Relaxed structures: I-42d ZnSnAs2(101) on C2/m AlWO4(20-1)

2 cells of ZnSnAs2(101) on 2 of AlWO4(20-1), with [010] along [010]; the film is strained by −2.4% and −3.7% in the plane and +2.4% along its normal. The learned potential PET-MAD placed the film on the substrate, for up to three pairs of terminations. DFT then relaxed up to 6 Å on each side of the interface, with the rest of the substrate held and the rest of the film rigid, and the same atoms of each slab alone.

The interface (28 Al, 40 As, 112 O, 20 Sn, 28 W and 20 Zn atoms), relaxed in r2SCAN+rVV10:
248
Lattice="5.7096 0 0 0 12.6005 0 0 0 64" pbc="T T F"
O 0.003 0.028 6.506
O 2.857 6.328 6.506
O -0.001 6.24 6.756
O 2.854 12.54 6.756
O 1.408 1.936 7.881
O 4.301 1.933 7.88
O 1.464 4.305 7.876
O 4.245 4.303 7.876
W 1.528 6.264 7.899
W 4.185 6.264 7.895
O 1.446 8.233 7.88
O 4.263 8.236 7.881
O 1.391 10.604 7.876
O 4.318 10.605 7.876
W 1.33 12.564 7.895
W 4.383 12.565 7.899
Al 0 3.148 8.082
Al 2.855 9.448 8.082
Al 2.855 3.077 8.242
Al 0 9.378 8.242
O 0 6.297 9.252
O 2.855 12.597 9.252
O 2.853 6.253 9.377
O 5.708 12.553 9.377
O 5.707 3.159 9.854
O 2.853 9.459 9.854
O 2.856 3.108 10.026
O 0.001 9.408 10.026
Al 2.854 0.025 11.178
Al 5.709 6.325 11.178
O 1.387 1.226 11.27
O 4.321 1.225 11.27
W 1.299 3.134 11.341
W 4.411 3.133 11.34
O 1.399 5.04 11.273
O 4.31 5.04 11.274
O 1.466 7.525 11.27
O 4.242 7.527 11.27
W 1.556 9.433 11.34
W 4.154 9.434 11.341
O 1.456 11.34 11.274
O 4.254 11.34 11.273
Al 2.854 6.242 11.383
Al 5.709 12.543 11.383
O 2.855 3.146 12.619
O 0 9.446 12.619
O 0 3.112 12.808
O 2.855 9.412 12.808
O 2.855 0.006 13.109
O 0 6.307 13.109
O 2.855 6.273 13.298
O 0 12.573 13.298
Al 2.855 3.166 14.492
Al 0 9.466 14.492
O 1.448 1.886 14.601
O 4.261 1.886 14.601
O 1.407 4.386 14.591
O 4.303 4.386 14.591
W 1.302 6.286 14.596
W 4.407 6.286 14.596
O 1.407 8.186 14.601
O 4.303 8.186 14.601
O 1.448 10.686 14.591
O 4.261 10.686 14.591
W 1.552 12.586 14.596
W 4.157 12.586 14.596
Al 0 3.106 14.7
Al 2.855 9.406 14.7
O 0 -0.001 15.895
O 2.855 6.3 15.895
O 0 6.266 16.083
O 2.855 12.566 16.083
O 2.855 3.16 16.384
O 0 9.46 16.384
O 0 3.126 16.573
O 2.855 9.426 16.573
Al 0 0.02 17.767
Al 2.855 6.32 17.767
O 1.448 1.239 17.866
O 4.261 1.239 17.866
W 1.552 3.14 17.871
W 4.157 3.14 17.871
O 1.448 5.04 17.876
O 4.261 5.04 17.876
O 1.407 7.54 17.866
O 4.303 7.54 17.866
W 1.302 9.44 17.871
W 4.407 9.44 17.871
O 1.407 11.34 17.876
O 4.303 11.34 17.876
Al 0 6.26 17.975
Al 2.855 12.56 17.975
O 0 3.153 19.17
O 2.855 9.453 19.17
O 2.855 3.119 19.358
O 0 9.419 19.358
O 0 0.014 19.66
O 2.855 6.314 19.66
O 0 6.28 19.848
O 2.855 12.58 19.848
Al 0 3.173 21.043
Al 2.855 9.473 21.043
O 1.448 4.393 21.142
O 4.261 4.393 21.142
W 1.552 6.293 21.146
W 4.157 6.293 21.146
O 1.407 10.693 21.142
O 4.303 10.693 21.142
W 1.302 12.593 21.146
W 4.407 12.593 21.146
O 1.407 1.893 21.151
O 4.303 1.893 21.151
O 1.448 8.194 21.151
O 4.261 8.194 21.151
Al 2.855 3.113 21.25
Al 0 9.413 21.25
O 2.855 0.006 22.445
O 0 6.307 22.445
O 2.855 6.273 22.634
O 0 12.573 22.634
O 0 3.167 22.935
O 2.855 9.467 22.935
O 2.855 3.133 23.123
O 0 9.433 23.123
Al 2.86 0.028 24.341
O 1.412 1.248 24.444
O 4.304 1.251 24.428
W 1.3 3.147 24.406
W 4.411 3.147 24.406
O 4.304 5.043 24.445
Al 5.706 6.33 24.361
O 4.26 7.542 24.442
W 1.561 9.448 24.409
W 4.145 9.447 24.405
O 4.259 11.351 24.445
O 1.404 5.044 24.456
O 1.446 7.543 24.455
O 1.455 11.352 24.46
Al 2.856 6.265 24.564
Al 0 12.567 24.566
O 2.86 3.162 25.73
O 5.697 9.469 25.67
O 5.705 3.119 25.9
O 2.865 9.421 25.911
O 2.891 0.043 26.278
O 5.688 6.277 26.298
O 5.698 0.026 26.454
O 2.865 6.253 26.461
Al 5.692 9.468 27.444
Al 2.857 3.174 27.537
Al 0.003 3.101 27.679
O 1.345 8.217 27.689
O 1.412 10.667 27.678
W 1.307 6.294 27.789
W 4.397 6.298 27.817
O 4.328 8.238 27.791
Al 2.832 9.394 27.795
O 4.282 10.644 27.815
W 1.583 12.583 27.764
W 4.159 12.578 27.799
O 1.46 1.942 27.863
O 4.259 1.936 27.903
O 1.401 4.33 27.885
O 4.308 4.332 27.9
O 2.846 6.346 28.986
O 0.05 12.506 29.02
O 0.018 6.45 29.296
O 2.829 12.499 29.252
As 1.899 9.308 30.366
Zn 0.425 11.208 30.552
Zn 0.699 7.246 31.086
As 2.063 5.237 31.581
As 4.46 12.118 31.982
Sn 3.28 9.874 32.494
As 2.106 1.433 32.948
Sn 0.726 3.568 32.984
As 4.917 7.885 33.006
Sn 3.25 6.044 33.763
Sn 0.43 12.284 33.925
As 4.599 4.029 34.698
As 1.855 10.247 34.656
Zn 3.158 2.107 35.084
Zn 0.339 8.435 35.105
As 1.707 6.561 35.829
As 4.546 0.28 35.889
Zn 0.382 4.644 36.514
Zn 3.237 10.945 36.514
As 1.863 2.825 37.063
As 4.718 9.125 37.063
Sn 0.393 0.866 37.847
Sn 3.248 7.167 37.847
As 4.857 5.275 38.522
As 2.002 11.575 38.522
Sn 3.247 3.385 39.199
Sn 0.392 9.685 39.199
As 4.719 1.428 39.979
As 1.864 7.728 39.979
Zn 0.383 5.911 40.529
Zn 3.238 12.212 40.529
As 1.711 4.02 41.201
As 4.566 10.32 41.201
Zn 0.382 2.127 41.874
Zn 3.237 8.427 41.874
As 1.863 0.308 42.423
As 4.718 6.608 42.423
Sn 3.248 4.649 43.207
Sn 0.393 10.95 43.207
As 4.857 2.758 43.881
As 2.002 9.058 43.881
Sn 3.247 0.868 44.558
Sn 0.392 7.168 44.558
As 1.864 5.21 45.339
As 4.719 11.511 45.339
Zn 0.383 3.394 45.889
Zn 3.238 9.694 45.889
As 1.711 1.502 46.561
As 4.566 7.803 46.561
Zn 3.237 5.91 47.234
Zn 0.382 12.21 47.234
As 4.718 4.09 47.783
As 1.863 10.391 47.783
Sn 3.248 2.132 48.566
Sn 0.393 8.432 48.566
As 4.857 0.24 49.241
As 2.002 6.54 49.241
Sn 0.392 4.65 49.918
Sn 3.247 10.951 49.918
As 1.864 2.693 50.698
As 4.719 8.993 50.698
Zn 0.383 0.876 51.249
Zn 3.238 7.177 51.249
As 4.561 5.266 51.926
As 1.688 11.559 51.901
Zn 3.267 3.335 52.577
Zn 0.294 9.741 52.652
As 4.715 1.498 53.139
As 1.765 7.838 53.064
Sn 3.23 12.118 53.932
Sn 0.41 5.819 53.966
As 2.021 3.902 54.578
Sn 3.556 8.28 54.83
As 4.954 10.378 54.791
Sn 0.401 1.989 55.318
As 1.717 12.449 56.053
Zn 3.727 4.438 56.211
As 4.894 6.561 56.173
Zn 3.316 1.314 56.914
As 4.955 2.816 57.511

The strained slab of I-42d ZnSnAs2(101) alone (40 As, 20 Sn and 20 Zn atoms), relaxed in r2SCAN+rVV10:
80
Lattice="5.7096 0 0 0 12.6005 0 0 0 40.32" pbc="T T F"
As 2.105 8.977 6.512
Zn 0.475 10.493 7.107
Zn 0.882 7.362 7.832
As 2.052 5.238 7.866
As 4.582 11.947 7.999
Sn 3.257 9.8 8.713
As 2.114 1.409 9.225
Sn 0.739 3.521 9.232
As 4.88 7.892 9.454
Sn 3.271 5.977 10.079
Sn 0.39 12.272 10.118
As 1.868 10.284 10.884
As 4.625 3.955 10.963
Zn 3.144 2.06 11.384
Zn 0.411 8.456 11.465
As 4.552 0.239 12.13
As 1.715 6.528 12.111
Zn 0.383 4.621 12.793
Zn 3.238 10.922 12.793
As 1.864 2.802 13.342
As 4.719 9.102 13.342
Sn 0.394 0.844 14.125
Sn 3.249 7.144 14.125
As 4.858 5.252 14.8
As 2.003 11.553 14.8
Sn 3.248 3.362 15.477
Sn 0.393 9.662 15.477
As 4.72 1.405 16.257
As 1.865 7.705 16.257
Zn 0.384 5.888 16.808
Zn 3.239 12.189 16.808
As 1.712 3.997 17.48
As 4.567 10.297 17.48
Zn 0.383 2.104 18.153
Zn 3.238 8.404 18.153
As 1.864 0.285 18.702
As 4.719 6.585 18.702
Sn 3.249 4.626 19.485
Sn 0.394 10.927 19.485
As 4.858 2.735 20.16
As 2.003 9.035 20.16
Sn 3.248 0.845 20.837
Sn 0.393 7.145 20.837
As 1.865 5.188 21.617
As 4.72 11.488 21.617
Zn 0.384 3.371 22.168
Zn 3.239 9.671 22.168
As 1.712 1.48 22.84
As 4.567 7.78 22.84
Zn 3.238 5.887 23.513
Zn 0.383 12.187 23.513
As 4.719 4.067 24.062
As 1.864 10.368 24.062
Sn 3.249 2.109 24.845
Sn 0.394 8.409 24.845
As 4.858 0.217 25.52
As 2.003 6.518 25.52
Sn 0.393 4.628 26.197
Sn 3.248 10.928 26.197
As 1.865 2.67 26.977
As 4.72 8.97 26.977
Zn 0.384 0.854 27.527
Zn 3.239 7.154 27.527
As 4.561 5.243 28.204
As 1.689 11.537 28.18
Zn 3.268 3.312 28.855
Zn 0.294 9.719 28.93
As 1.765 7.815 29.342
As 4.715 1.475 29.418
Sn 0.411 5.796 30.245
Sn 3.231 12.095 30.21
As 2.022 3.879 30.857
Sn 3.557 8.257 31.108
As 4.955 10.355 31.069
Sn 0.402 1.966 31.597
As 1.718 12.426 32.332
Zn 3.728 4.415 32.49
As 4.895 6.538 32.452
Zn 3.316 1.291 33.192
As 4.956 2.793 33.79
